Relaxed structures: Pm-3m BaZrO3(110) on Pnma LaYO3(100)

2 cells of BaZrO3(110) on 1 of LaYO3(100), with [1-10] along [001]; the film is strained by +1.2% and −1.1% in the plane and +0.2% along its normal. The learned potential PET-MAD placed the film on the substrate, for up to three pairs of terminations. DFT then relaxed up to 6 Å on each side of the interface, with the rest of the substrate held and the rest of the film rigid, and the same atoms of each slab alone.

The strained slab of Pm-3m BaZrO3(110) alone (14 Ba, 42 O and 14 Zr atoms), relaxed in r2SCAN+rVV10:
70
Lattice="5.8676 0 0 0 8.4871 0 0 0 33.6" pbc="T T F"
O 4.732 4.24 6.853
O 4.732 8.484 6.853
Ba 0.043 2.119 7.823
O 2.801 2.119 7.828
Ba 0.043 6.362 7.821
O 2.802 6.362 7.827
Zr 3.145 4.24 7.931
Zr 3.145 8.484 7.931
O 1.305 4.241 9.211
O 1.305 8.483 9.21
O 4.202 4.239 9.582
O 4.202 8.484 9.582
O 0.01 2.118 10.848
Zr 0.044 4.241 10.84
O 0.009 6.362 10.849
Zr 0.044 8.484 10.84
Ba 2.953 2.119 10.896
Ba 2.953 6.362 10.896
O 1.484 4.24 12.34
O 4.417 4.24 12.34
O 1.484 8.483 12.34
O 4.417 8.483 12.34
Ba 0.017 2.118 13.827
O 2.95 2.118 13.827
Zr 2.95 4.24 13.827
Ba 0.017 6.362 13.827
O 2.95 6.362 13.827
Zr 2.95 8.483 13.827
O 1.484 4.24 15.314
O 4.417 4.24 15.314
O 1.484 8.483 15.314
O 4.417 8.483 15.314
O 0.017 2.118 16.8
Ba 2.95 2.118 16.8
Zr 0.017 4.24 16.8
O 0.017 6.362 16.8
Ba 2.95 6.362 16.8
Zr 0.017 8.483 16.8
O 1.484 4.24 18.287
O 4.417 4.24 18.287
O 1.484 8.483 18.287
O 4.417 8.483 18.287
Ba 0.017 2.118 19.773
O 2.95 2.118 19.773
Zr 2.95 4.24 19.773
Ba 0.017 6.362 19.773
O 2.95 6.362 19.773
Zr 2.95 8.483 19.773
O 1.484 4.24 21.26
O 4.417 4.24 21.26
O 1.484 8.483 21.26
O 4.417 8.483 21.26
Ba 2.955 2.12 22.708
Ba 2.955 6.363 22.708
O 0.006 2.12 22.758
Zr 0.047 4.243 22.762
O 0.006 6.363 22.758
Zr 0.047 8.486 22.762
O 4.206 4.239 24.027
O 4.206 8.482 24.027
O 1.314 4.241 24.386
O 1.314 8.485 24.386
Zr 3.157 4.242 25.682
Zr 3.157 8.486 25.682
Ba 0.049 2.122 25.762
O 2.802 2.12 25.792
Ba 0.049 6.365 25.762
O 2.802 6.364 25.792
O 4.754 4.24 26.752
O 4.754 8.484 26.752
